Relaxed structures from a DFT study of N on S's site beside N on S's site across the layer in free-standing monolayer 2H-MoS2

They can include metastable forms and reference structures, such as a clean host or a free molecule. Learned potentials proposed many of the starting structures, and made any amorphous part.

A slab (Mo36N2S70, charge -1, net moment 1 μB), relaxed in r2SCAN+rVV10:
108
Lattice="19.0338 0 0 -9.5169 16.4837 0 0 0 19" pbc="T T F"
S 3.179 1.842 7.928
S 6.354 1.827 7.942
S 9.516 1.826 7.946
S 12.679 1.827 7.94
S 15.855 1.842 7.926
S -1.591 4.561 7.932
S 1.591 4.56 7.933
S 7.933 4.578 7.948
S 11.099 4.578 7.947
S -3.173 7.322 7.946
S 3.173 7.321 7.948
S 6.345 7.329 7.948
S 9.517 7.328 7.948
S 12.689 7.329 7.947
S -4.758 10.075 7.948
S -1.585 10.069 7.948
S 1.585 10.069 7.948
S 4.758 10.074 7.948
S 7.931 10.077 7.946
S 11.103 10.077 7.946
S -6.343 12.825 7.943
S -3.174 12.822 7.947
S 0 12.817 7.947
S 3.174 12.822 7.946
S 6.344 12.825 7.943
S -7.944 15.579 7.925
S -1.587 15.565 7.947
S 1.587 15.565 7.946
S 7.946 15.58 7.924
S 4.768 4.575 7.954
S 14.265 4.576 7.951
S 0 7.306 7.954
S 9.518 12.825 7.953
S -4.769 15.575 7.954
S 4.77 15.575 7.952
N 0 1.842 8.753
Mo 3.149 0.013 9.501
Mo 6.346 0.003 9.502
Mo 12.688 0.003 9.5
Mo 15.885 0.013 9.499
Mo 4.78 2.737 9.502
Mo 7.934 2.742 9.502
Mo 11.1 2.742 9.501
Mo 14.254 2.739 9.5
Mo 1.656 2.76 9.501
Mo 17.378 2.761 9.499
Mo 0 5.466 9.501
Mo 3.177 5.49 9.502
Mo 6.35 5.497 9.502
Mo 9.517 5.495 9.502
Mo 12.684 5.497 9.501
Mo 15.856 5.491 9.5
Mo -4.758 8.242 9.501
Mo -1.585 8.237 9.501
Mo 1.585 8.237 9.502
Mo 4.758 8.242 9.502
Mo 7.93 8.246 9.502
Mo 11.103 8.246 9.501
Mo -6.345 10.995 9.501
Mo -3.171 10.99 9.502
Mo 0 10.986 9.502
Mo 3.171 10.99 9.501
Mo 6.346 10.995 9.501
Mo 9.517 10.991 9.501
Mo -7.922 13.746 9.501
Mo -4.761 13.738 9.502
Mo -1.587 13.734 9.502
Mo 1.587 13.734 9.501
Mo 4.761 13.738 9.5
Mo 7.924 13.747 9.5
Mo 9.518 16.429 9.5
Mo 0 16.479 9.501
N -0.001 1.842 10.246
S 14.266 4.576 11.049
S 0 7.306 11.049
S 9.517 12.825 11.047
S -4.77 15.575 11.05
S 4.77 15.575 11.048
S 3.178 1.841 11.075
S 6.354 1.827 11.063
S 9.517 1.826 11.057
S 12.68 1.827 11.061
S 15.855 1.842 11.072
S -1.592 4.56 11.069
S 1.59 4.56 11.07
S 4.768 4.575 11.051
S 7.934 4.578 11.056
S 11.1 4.578 11.055
S -3.173 7.321 11.056
S 3.173 7.321 11.057
S 6.345 7.329 11.056
S 9.517 7.328 11.055
S 12.689 7.329 11.055
S -4.758 10.075 11.055
S -1.585 10.069 11.055
S 1.586 10.069 11.056
S 4.758 10.075 11.055
S 7.931 10.078 11.056
S 11.103 10.078 11.056
S -6.344 12.825 11.059
S -3.174 12.822 11.056
S 0.001 12.818 11.056
S 3.175 12.822 11.055
S 6.345 12.826 11.058
S -7.946 15.579 11.076
S -1.587 15.565 11.056
S 1.588 15.565 11.055
S 7.946 15.58 11.075

A slab (Mo36N2S70, charge -1, net moment 1 μB), relaxed in HSE06:
108
Lattice="18.902 0 0 -9.451 16.3696 0 0 0 19" pbc="T T F"
S 3.099 1.827 7.949
S 15.803 1.827 7.949
S -1.557 4.498 7.949
S 1.557 4.498 7.949
S -7.909 15.5 7.949
S 7.909 15.5 7.949
S 6.283 1.82 7.953
S 9.451 1.819 7.955
S 12.62 1.82 7.953
S 4.716 4.542 7.954
S 7.872 4.544 7.954
S 11.03 4.544 7.954
S 14.186 4.541 7.954
S -3.143 7.259 7.953
S 0 7.256 7.953
S 3.143 7.259 7.953
S 6.297 7.274 7.954
S 9.451 7.275 7.955
S 12.606 7.273 7.954
S -4.726 10.003 7.955
S -1.575 9.997 7.955
S 1.575 9.997 7.955
S 4.726 10.003 7.955
S 7.875 10.008 7.954
S 11.027 10.008 7.954
S -6.311 12.747 7.953
S -3.155 12.735 7.955
S 0 12.732 7.954
S 3.156 12.735 7.955
S 6.311 12.746 7.953
S 9.451 12.743 7.954
S -4.742 15.469 7.953
S -1.58 15.463 7.955
S 1.581 15.463 7.955
S 4.742 15.469 7.953
N 0 1.819 8.416
Mo 3.13 0.011 9.5
Mo 6.29 0.003 9.5
Mo 9.451 0 9.5
Mo 12.613 0.003 9.5
Mo 15.772 0.012 9.5
Mo 0 0.11 9.5
Mo -1.48 2.673 9.5
Mo 1.48 2.673 9.5
Mo 4.703 2.729 9.5
Mo 7.868 2.726 9.5
Mo 11.034 2.726 9.5
Mo 14.199 2.73 9.5
Mo -3.14 5.436 9.5
Mo 0 5.433 9.5
Mo 3.141 5.436 9.5
Mo 6.296 5.453 9.5
Mo 9.451 5.454 9.5
Mo 12.606 5.454 9.5
Mo -4.719 8.179 9.5
Mo -1.572 8.173 9.5
Mo 1.572 8.173 9.5
Mo 4.72 8.179 9.5
Mo 7.874 8.186 9.5
Mo 11.029 8.186 9.5
Mo -6.302 10.921 9.5
Mo -3.151 10.913 9.5
Mo 0 10.91 9.5
Mo 3.151 10.913 9.5
Mo 6.303 10.921 9.5
Mo 9.451 10.919 9.5
Mo -4.733 13.649 9.5
Mo -1.577 13.642 9.5
Mo 1.578 13.642 9.5
Mo 4.734 13.649 9.5
Mo -7.888 13.66 9.5
Mo 7.888 13.66 9.5
N 0 1.819 10.584
S 6.283 1.82 11.046
S 9.451 1.819 11.045
S 12.62 1.82 11.047
S 4.716 4.541 11.046
S 7.872 4.544 11.046
S 11.03 4.544 11.046
S 14.186 4.542 11.046
S -3.143 7.259 11.046
S 0 7.256 11.046
S 3.143 7.259 11.046
S 6.297 7.273 11.046
S 9.451 7.275 11.045
S 12.606 7.274 11.046
S -4.726 10.003 11.045
S -1.575 9.997 11.045
S 1.575 9.997 11.045
S 4.726 10.003 11.045
S 7.875 10.008 11.046
S 11.027 10.008 11.046
S -6.311 12.746 11.046
S -3.155 12.735 11.045
S 0 12.732 11.045
S 3.156 12.735 11.045
S 6.311 12.747 11.047
S 9.451 12.743 11.046
S -4.742 15.469 11.046
S -1.58 15.463 11.045
S 1.581 15.463 11.045
S 4.742 15.469 11.047
S 3.099 1.827 11.051
S 15.803 1.827 11.051
S -1.557 4.498 11.051
S 1.557 4.498 11.051
S -7.909 15.5 11.051
S 7.909 15.5 11.051

A slab (Mo36N2S70, charge -2), relaxed in r2SCAN+rVV10:
108
Lattice="19.0338 0 0 -9.5169 16.4837 0 0 0 19" pbc="T T F"
S 3.104 1.833 7.945
S 6.321 1.831 7.947
S 9.518 1.83 7.947
S 12.715 1.831 7.947
S 15.932 1.833 7.945
S -1.552 4.516 7.945
S 1.554 4.517 7.945
S 4.74 4.567 7.945
S 7.925 4.573 7.947
S 11.111 4.574 7.947
S 14.295 4.567 7.946
S -3.159 7.304 7.947
S 0.001 7.308 7.945
S 3.161 7.304 7.947
S 6.338 7.322 7.947
S 9.518 7.326 7.947
S 12.698 7.322 7.947
S -4.757 10.073 7.948
S -1.584 10.068 7.946
S 1.586 10.068 7.946
S 4.758 10.074 7.947
S 7.931 10.081 7.947
S 11.105 10.081 7.947
S -6.356 12.842 7.947
S -3.175 12.823 7.946
S 0.001 12.82 7.945
S 3.177 12.823 7.946
S 6.358 12.842 7.947
S 9.518 12.842 7.946
S -7.968 15.627 7.946
S -4.773 15.576 7.945
S -1.59 15.569 7.946
S 1.592 15.569 7.946
S 4.775 15.576 7.945
S 7.969 15.627 7.946
N 0 1.831 8.291
Mo 3.155 0.01 9.5
Mo 6.334 -0.001 9.5
Mo 12.701 -0.001 9.5
Mo 15.881 0.01 9.5
Mo 0.001 0.196 9.501
Mo -1.416 2.649 9.501
Mo 1.417 2.649 9.499
Mo 4.726 2.746 9.5
Mo 7.921 2.741 9.5
Mo 11.114 2.741 9.5
Mo 14.309 2.746 9.5
Mo -3.154 5.466 9.5
Mo 0.001 5.473 9.5
Mo 3.156 5.466 9.5
Mo 6.334 5.488 9.5
Mo 9.518 5.49 9.5
Mo 12.701 5.488 9.5
Mo -4.748 8.235 9.5
Mo -1.58 8.232 9.5
Mo 1.581 8.231 9.5
Mo 4.749 8.235 9.5
Mo 7.928 8.243 9.5
Mo 11.107 8.243 9.5
Mo -6.344 11 9.5
Mo -3.17 10.989 9.5
Mo 0.001 10.987 9.5
Mo 3.172 10.989 9.5
Mo 6.346 11 9.5
Mo 9.518 11.001 9.5
Mo -4.763 13.746 9.5
Mo -1.586 13.736 9.5
Mo 1.588 13.737 9.5
Mo 4.765 13.746 9.5
Mo -7.946 13.765 9.5
Mo 7.948 13.765 9.5
Mo 0.001 16.482 9.5
N 0.001 1.832 10.709
S 3.103 1.834 11.054
S 6.321 1.831 11.053
S 9.518 1.83 11.052
S 12.715 1.831 11.053
S 15.932 1.833 11.055
S -1.552 4.517 11.055
S 1.554 4.516 11.054
S 4.74 4.567 11.054
S 7.925 4.573 11.052
S 11.111 4.573 11.053
S 14.295 4.567 11.054
S -3.159 7.304 11.053
S 0.001 7.308 11.055
S 3.161 7.304 11.053
S 6.338 7.322 11.052
S 9.518 7.325 11.052
S 12.698 7.322 11.053
S -4.757 10.073 11.053
S -1.584 10.068 11.054
S 1.586 10.068 11.053
S 4.758 10.073 11.052
S 7.931 10.081 11.053
S 11.105 10.081 11.053
S -6.356 12.842 11.053
S -3.175 12.823 11.054
S 0.001 12.82 11.054
S 3.177 12.823 11.053
S 6.358 12.842 11.053
S 9.518 12.842 11.055
S -7.966 15.627 11.055
S -4.773 15.576 11.055
S -1.59 15.569 11.053
S 1.592 15.569 11.053
S 4.774 15.576 11.055
S 7.968 15.626 11.055

A slab (Mo36N2S70, charge -2), relaxed in HSE06:
108
Lattice="18.902 0 0 -9.451 16.3696 0 0 0 19" pbc="T T F"
S 3.082 1.82 7.954
S 6.276 1.819 7.956
S 9.451 1.818 7.956
S 12.626 1.819 7.955
S 15.821 1.82 7.953
S -1.542 4.486 7.954
S 1.543 4.487 7.954
S 4.708 4.536 7.954
S 7.87 4.542 7.955
S 11.032 4.542 7.955
S 14.194 4.537 7.953
S -3.139 7.253 7.956
S 0 7.258 7.953
S 3.139 7.253 7.956
S 6.294 7.272 7.955
S 9.451 7.275 7.956
S 12.608 7.272 7.955
S -4.725 10.003 7.956
S -1.574 9.998 7.955
S 1.575 9.998 7.955
S 4.725 10.003 7.956
S 7.875 10.01 7.955
S 11.027 10.01 7.955
S -3.154 12.735 7.955
S 0 12.731 7.954
S 3.155 12.734 7.955
S -6.314 12.752 7.956
S 6.314 12.752 7.955
S 9.451 12.751 7.953
S -7.912 15.518 7.954
S -4.74 15.468 7.953
S -1.58 15.462 7.955
S 1.58 15.462 7.955
S 4.74 15.468 7.952
S 7.912 15.518 7.954
N 0 1.818 8.301
Mo 3.134 0.009 9.501
Mo 6.29 0 9.5
Mo 9.451 -0.001 9.5
Mo 12.613 0 9.5
Mo 15.768 0.009 9.5
Mo 0 0.193 9.501
Mo -1.408 2.631 9.5
Mo 1.408 2.631 9.5
Mo 4.694 2.73 9.501
Mo 7.866 2.723 9.5
Mo 11.036 2.723 9.5
Mo 14.209 2.73 9.499
Mo 0 5.437 9.5
Mo 3.136 5.427 9.501
Mo 15.766 5.427 9.5
Mo 6.291 5.45 9.5
Mo 9.451 5.453 9.5
Mo 12.611 5.45 9.5
Mo -4.716 8.178 9.5
Mo -1.57 8.175 9.5
Mo 1.57 8.174 9.5
Mo 4.717 8.178 9.5
Mo 7.873 8.186 9.5
Mo 11.029 8.186 9.5
Mo -6.301 10.923 9.5
Mo -3.15 10.913 9.5
Mo 0 10.911 9.5
Mo 3.15 10.913 9.5
Mo 6.302 10.923 9.5
Mo 9.451 10.924 9.5
Mo -1.576 13.641 9.5
Mo 1.577 13.642 9.5
Mo -4.731 13.65 9.501
Mo 4.731 13.65 9.5
Mo 7.894 13.667 9.5
Mo 11.009 13.667 9.5
N 0 1.818 10.699
S 3.081 1.82 11.047
S 6.276 1.819 11.045
S 9.451 1.818 11.044
S 12.626 1.819 11.044
S 15.82 1.82 11.046
S -1.543 4.486 11.047
S 1.542 4.486 11.047
S 4.708 4.537 11.047
S 7.87 4.542 11.045
S 11.033 4.542 11.045
S 14.194 4.536 11.046
S -3.139 7.253 11.045
S 0 7.258 11.048
S 3.139 7.253 11.045
S 6.294 7.272 11.045
S 9.451 7.275 11.045
S 12.608 7.272 11.045
S -4.725 10.003 11.045
S -1.574 9.998 11.046
S 1.575 9.998 11.046
S 4.725 10.004 11.044
S 7.875 10.011 11.045
S 11.027 10.01 11.045
S -3.154 12.735 11.046
S 0 12.731 11.046
S 3.155 12.735 11.045
S -6.314 12.752 11.045
S 6.314 12.753 11.044
S 9.451 12.751 11.047
S -7.912 15.518 11.047
S -4.74 15.468 11.048
S -1.58 15.462 11.045
S 1.58 15.462 11.045
S 4.74 15.468 11.047
S 7.911 15.518 11.046

A slab (Mo36N2S70, net moment 2 μB), relaxed in HSE06:
108
Lattice="18.902 0 0 -9.451 16.3696 0 0 0 19" pbc="T T F"
S 3.111 1.817 7.954
S 6.289 1.819 7.955
S 9.452 1.82 7.954
S 12.614 1.819 7.956
S 15.792 1.817 7.956
S -1.554 4.512 7.955
S 1.553 4.513 7.955
S 4.713 4.54 7.954
S 7.872 4.546 7.953
S 11.03 4.546 7.954
S 14.188 4.54 7.955
S -3.145 7.264 7.955
S 0 7.271 7.951
S 3.145 7.265 7.955
S 6.298 7.273 7.953
S 9.451 7.275 7.954
S 12.604 7.272 7.954
S -4.727 10.002 7.954
S -1.576 10.001 7.953
S 1.576 10.002 7.953
S 4.727 10.003 7.954
S 7.877 10.007 7.954
S 11.025 10.007 7.953
S -6.306 12.742 7.955
S -3.152 12.732 7.953
S 0 12.732 7.953
S 3.152 12.732 7.954
S 6.307 12.742 7.956
S 9.451 12.746 7.955
S -7.894 15.495 7.955
S -4.729 15.462 7.95
S -1.576 15.461 7.953
S 1.577 15.461 7.954
S 4.729 15.462 7.952
S 7.895 15.496 7.957
N 0 1.819 8.418
Mo 3.145 0.003 9.499
Mo 6.296 0 9.499
Mo 9.451 0.001 9.5
Mo 12.607 0 9.501
Mo 15.758 0.004 9.501
Mo 0.001 0.111 9.501
Mo -1.479 2.672 9.501
Mo 1.479 2.672 9.498
Mo 4.705 2.723 9.499
Mo 7.871 2.728 9.5
Mo 11.032 2.728 9.501
Mo 14.198 2.723 9.501
Mo -3.135 5.44 9.5
Mo -0.001 5.449 9.5
Mo 3.135 5.441 9.499
Mo 6.294 5.452 9.5
Mo 9.451 5.455 9.5
Mo 12.608 5.452 9.501
Mo -4.722 8.18 9.5
Mo -1.573 8.18 9.5
Mo 1.573 8.18 9.5
Mo 4.723 8.18 9.5
Mo 7.875 8.185 9.5
Mo 11.027 8.185 9.5
Mo -6.303 10.918 9.5
Mo -3.151 10.912 9.5
Mo 0 10.912 9.5
Mo 3.151 10.912 9.5
Mo 6.303 10.918 9.5
Mo 9.451 10.921 9.5
Mo -4.728 13.646 9.5
Mo -1.576 13.641 9.5
Mo 1.576 13.641 9.5
Mo 4.728 13.646 9.501
Mo -7.881 13.662 9.5
Mo 7.881 13.662 9.501
N 0.001 1.819 10.582
S 3.111 1.817 11.044
S 6.289 1.819 11.044
S 9.451 1.82 11.046
S 12.614 1.819 11.046
S 15.792 1.817 11.045
S -1.554 4.512 11.045
S 1.554 4.512 11.043
S 4.713 4.54 11.045
S 7.872 4.546 11.047
S 11.03 4.546 11.047
S 14.189 4.54 11.046
S -3.144 7.264 11.045
S 0 7.271 11.049
S 3.144 7.264 11.045
S 6.298 7.272 11.047
S 9.451 7.275 11.047
S 12.604 7.273 11.047
S -4.727 10.002 11.046
S -1.575 10.001 11.047
S 1.575 10.001 11.047
S 4.727 10.002 11.046
S 7.877 10.007 11.047
S 11.025 10.007 11.047
S -6.306 12.742 11.045
S -3.152 12.732 11.047
S 0 12.731 11.047
S 3.152 12.732 11.047
S 6.307 12.742 11.046
S 9.451 12.746 11.046
S -7.893 15.495 11.044
S -4.729 15.462 11.049
S -1.577 15.461 11.047
S 1.576 15.461 11.047
S 4.729 15.462 11.05
S 7.895 15.496 11.045

A slab (Mo36N2S70, charge -1, net moment 1 μB), relaxed in HSE06:
108
Lattice="18.902 0 0 -9.451 16.3696 0 0 0 19" pbc="T T F"
S 3.099 1.827 7.949
S 15.803 1.827 7.949
S -1.557 4.498 7.949
S 1.557 4.498 7.949
S -7.909 15.5 7.949
S 7.909 15.5 7.949
S 6.283 1.82 7.954
S 9.451 1.819 7.956
S 12.619 1.82 7.954
S 4.716 4.542 7.954
S 7.872 4.544 7.954
S 11.03 4.544 7.954
S 14.186 4.542 7.954
S -3.143 7.259 7.954
S 0 7.256 7.954
S 3.143 7.259 7.954
S 6.297 7.274 7.954
S 9.451 7.275 7.955
S 12.606 7.274 7.954
S -4.726 10.003 7.956
S -1.575 9.998 7.955
S 1.575 9.998 7.955
S 4.726 10.003 7.956
S 7.875 10.008 7.954
S 11.027 10.008 7.954
S -6.311 12.746 7.954
S -3.155 12.735 7.955
S 0 12.732 7.955
S 3.155 12.735 7.955
S 6.311 12.746 7.954
S 9.451 12.742 7.955
S -4.742 15.469 7.954
S -1.58 15.463 7.955
S 1.581 15.463 7.955
S 4.742 15.469 7.954
N 0 1.819 8.416
Mo 3.13 0.011 9.5
Mo 6.29 0.003 9.5
Mo 9.451 0 9.5
Mo 12.613 0.003 9.5
Mo 15.772 0.011 9.5
Mo 0 0.109 9.5
Mo -1.48 2.673 9.5
Mo 1.48 2.673 9.5
Mo 4.703 2.729 9.5
Mo 7.868 2.726 9.5
Mo 11.034 2.726 9.5
Mo 14.199 2.729 9.5
Mo -3.14 5.436 9.5
Mo 0 5.433 9.5
Mo 3.141 5.436 9.5
Mo 6.296 5.453 9.5
Mo 9.451 5.454 9.501
Mo 12.606 5.453 9.5
Mo -4.719 8.179 9.5
Mo -1.572 8.173 9.5
Mo 1.572 8.173 9.5
Mo 4.719 8.179 9.5
Mo 7.874 8.186 9.501
Mo 11.028 8.186 9.501
Mo -6.302 10.921 9.5
Mo -3.151 10.913 9.5
Mo 0 10.91 9.5
Mo 3.151 10.913 9.5
Mo 6.303 10.921 9.5
Mo 9.451 10.919 9.5
Mo -4.734 13.649 9.5
Mo -1.577 13.642 9.5
Mo 1.578 13.643 9.5
Mo 4.734 13.649 9.5
Mo -7.888 13.66 9.5
Mo 7.888 13.66 9.5
N 0 1.819 10.584
S 6.282 1.82 11.047
S 9.451 1.819 11.045
S 12.62 1.82 11.047
S 4.716 4.541 11.046
S 7.872 4.544 11.047
S 11.03 4.544 11.047
S 14.186 4.541 11.046
S -3.143 7.258 11.047
S 0 7.256 11.047
S 3.143 7.258 11.047
S 6.297 7.273 11.047
S 9.451 7.275 11.046
S 12.606 7.273 11.047
S -4.725 10.003 11.045
S -1.575 9.997 11.046
S 1.575 9.997 11.046
S 4.726 10.003 11.045
S 7.875 10.008 11.047
S 11.027 10.008 11.047
S -6.311 12.747 11.047
S -3.155 12.735 11.046
S 0 12.732 11.046
S 3.156 12.735 11.046
S 6.311 12.747 11.047
S 9.451 12.743 11.046
S -4.742 15.469 11.047
S -1.58 15.463 11.046
S 1.581 15.463 11.046
S 4.742 15.469 11.047
S 3.099 1.827 11.051
S 15.803 1.827 11.051
S -1.557 4.498 11.051
S 1.557 4.498 11.051
S -7.909 15.5 11.051
S 7.909 15.5 11.051

A slab (Mo36N2S70, charge -1, net moment 1 μB), relaxed in HSE06:
108
Lattice="18.902 0 0 -9.451 16.3696 0 0 0 19" pbc="T T F"
S 3.141 1.829 7.94
S 15.776 1.824 7.936
S -1.568 4.523 7.936
S 1.593 4.57 7.927
S 3.152 7.296 7.945
S 6.283 12.72 7.946
S 7.865 15.433 7.927
S -7.89 15.463 7.94
S 6.296 1.823 7.954
S 9.453 1.818 7.955
S 12.608 1.816 7.951
S 7.879 4.546 7.953
S 11.031 4.544 7.953
S 14.183 4.543 7.961
S 4.727 4.561 7.96
S -3.145 7.271 7.95
S -0.001 7.266 7.959
S 6.301 7.279 7.953
S 9.453 7.274 7.955
S 12.606 7.272 7.953
S -4.725 10.002 7.954
S -1.577 10.003 7.953
S 1.57 10.007 7.952
S 4.718 10.007 7.952
S 7.872 10.001 7.954
S 11.028 10.001 7.953
S -6.307 12.733 7.954
S -3.154 12.734 7.953
S -0.004 12.734 7.953
S 3.144 12.735 7.952
S 9.439 12.723 7.96
S -4.738 15.467 7.958
S -1.579 15.462 7.953
S 1.575 15.462 7.953
S 4.733 15.465 7.96
N 0.036 1.798 8.771
Mo 3.137 0.007 9.5
Mo 6.297 0.002 9.5
Mo 9.451 -0.001 9.5
Mo 12.602 0.001 9.5
Mo 15.77 0.008 9.5
Mo 4.725 2.737 9.5
Mo 7.877 2.728 9.5
Mo 11.033 2.726 9.5
Mo 14.185 2.716 9.5
Mo 17.304 2.742 9.5
Mo 1.63 2.812 9.5
Mo 0.002 5.437 9.5
Mo -3.136 5.455 9.5
Mo 3.155 5.494 9.5
Mo 6.306 5.462 9.5
Mo 9.455 5.454 9.5
Mo 12.604 5.455 9.5
Mo -4.72 8.18 9.5
Mo -1.577 8.184 9.5
Mo 1.578 8.19 9.5
Mo 4.723 8.194 9.5
Mo 7.876 8.184 9.5
Mo 11.03 8.182 9.5
Mo -6.301 10.912 9.5
Mo -3.15 10.913 9.5
Mo -0.004 10.915 9.5
Mo 3.144 10.917 9.5
Mo 6.291 10.91 9.5
Mo 9.449 10.905 9.5
Mo -4.729 13.643 9.5
Mo -1.578 13.643 9.5
Mo 1.571 13.644 9.5
Mo 4.722 13.636 9.5
Mo 7.846 13.617 9.5
Mo 11.018 13.636 9.5
Mo 9.407 16.28 9.5
N 0.036 1.798 10.229
S 6.296 1.823 11.046
S 9.453 1.818 11.045
S 12.608 1.816 11.05
S 7.879 4.546 11.047
S 11.031 4.544 11.047
S 14.183 4.543 11.039
S 4.727 4.561 11.04
S -3.145 7.271 11.049
S -0.001 7.266 11.04
S 6.301 7.279 11.046
S 9.453 7.274 11.045
S 12.606 7.272 11.047
S -4.724 10.002 11.045
S -1.577 10.003 11.047
S 1.57 10.007 11.048
S 4.718 10.007 11.048
S 7.872 10.001 11.047
S 11.028 10.001 11.047
S -6.307 12.733 11.046
S -3.154 12.734 11.047
S -0.004 12.734 11.047
S 3.144 12.734 11.048
S 9.44 12.723 11.041
S -4.738 15.467 11.042
S -1.579 15.462 11.047
S 1.575 15.461 11.047
S 4.733 15.465 11.041
S 3.141 1.829 11.06
S 15.776 1.825 11.064
S -1.568 4.523 11.064
S 1.593 4.57 11.073
S 3.152 7.296 11.055
S 6.283 12.72 11.055
S 7.865 15.433 11.073
S -7.89 15.463 11.06

A slab (Mo36N2S70, charge -2), relaxed in HSE06:
108
Lattice="18.902 0 0 -9.451 16.3696 0 0 0 19" pbc="T T F"
S 3.082 1.82 7.954
S 6.276 1.82 7.956
S 9.451 1.818 7.956
S 12.626 1.82 7.954
S 15.822 1.821 7.953
S -1.542 4.485 7.955
S 1.542 4.487 7.953
S 4.708 4.537 7.954
S 7.87 4.543 7.956
S 11.032 4.543 7.955
S 14.195 4.537 7.954
S -3.138 7.253 7.956
S 0 7.259 7.954
S 3.139 7.253 7.956
S 6.294 7.272 7.956
S 9.451 7.275 7.956
S 12.608 7.272 7.956
S -4.725 10.004 7.957
S -1.575 9.998 7.956
S 1.574 9.998 7.955
S 4.725 10.003 7.956
S 7.875 10.011 7.955
S 11.027 10.011 7.956
S -3.155 12.735 7.956
S 0 12.731 7.955
S 3.154 12.734 7.954
S -6.313 12.753 7.956
S 6.314 12.752 7.955
S 9.452 12.752 7.954
S -7.913 15.52 7.955
S -4.74 15.468 7.954
S -1.58 15.462 7.955
S 1.58 15.462 7.954
S 4.74 15.468 7.952
S 7.913 15.52 7.954
N -0.001 1.819 8.302
Mo 3.134 0.009 9.501
Mo 6.29 0 9.501
Mo 9.451 -0.001 9.5
Mo 12.612 0 9.499
Mo 15.768 0.009 9.499
Mo 0 0.193 9.502
Mo -1.408 2.632 9.502
Mo 1.408 2.631 9.498
Mo 4.694 2.729 9.501
Mo 7.866 2.724 9.5
Mo 11.036 2.724 9.5
Mo 14.209 2.729 9.499
Mo -3.135 5.428 9.5
Mo 0 5.437 9.501
Mo 3.136 5.428 9.501
Mo 6.291 5.451 9.501
Mo 9.451 5.453 9.5
Mo 12.611 5.451 9.5
Mo -4.716 8.178 9.501
Mo -1.57 8.175 9.501
Mo 1.57 8.175 9.501
Mo 4.717 8.178 9.501
Mo 7.873 8.186 9.501
Mo 11.029 8.186 9.501
Mo -6.302 10.924 9.501
Mo -3.15 10.913 9.501
Mo 0 10.911 9.501
Mo 3.15 10.913 9.5
Mo 6.302 10.924 9.5
Mo 9.451 10.924 9.5
Mo -1.576 13.642 9.501
Mo 1.577 13.642 9.5
Mo -7.893 13.668 9.501
Mo -4.731 13.65 9.501
Mo 4.731 13.65 9.499
Mo 7.893 13.668 9.499
N 0 1.819 10.699
S 3.08 1.821 11.047
S 6.276 1.82 11.045
S 9.452 1.818 11.044
S 12.626 1.819 11.044
S 15.82 1.82 11.047
S -1.542 4.486 11.048
S 1.542 4.485 11.047
S 4.708 4.536 11.047
S 7.87 4.543 11.045
S 11.033 4.542 11.045
S 14.195 4.536 11.046
S -3.139 7.253 11.046
S 0 7.258 11.048
S 3.139 7.253 11.045
S 6.294 7.272 11.045
S 9.451 7.275 11.045
S 12.608 7.272 11.046
S -4.725 10.004 11.046
S -1.574 9.998 11.047
S 1.575 9.999 11.046
S 4.725 10.004 11.044
S 7.875 10.011 11.045
S 11.027 10.011 11.046
S -3.154 12.735 11.046
S 0.001 12.732 11.046
S 3.155 12.735 11.045
S -6.314 12.753 11.046
S 6.314 12.753 11.044
S 9.451 12.753 11.046
S -7.911 15.519 11.048
S -4.74 15.469 11.048
S -1.579 15.462 11.046
S 1.58 15.462 11.045
S 4.74 15.468 11.046
S 7.911 15.518 11.047
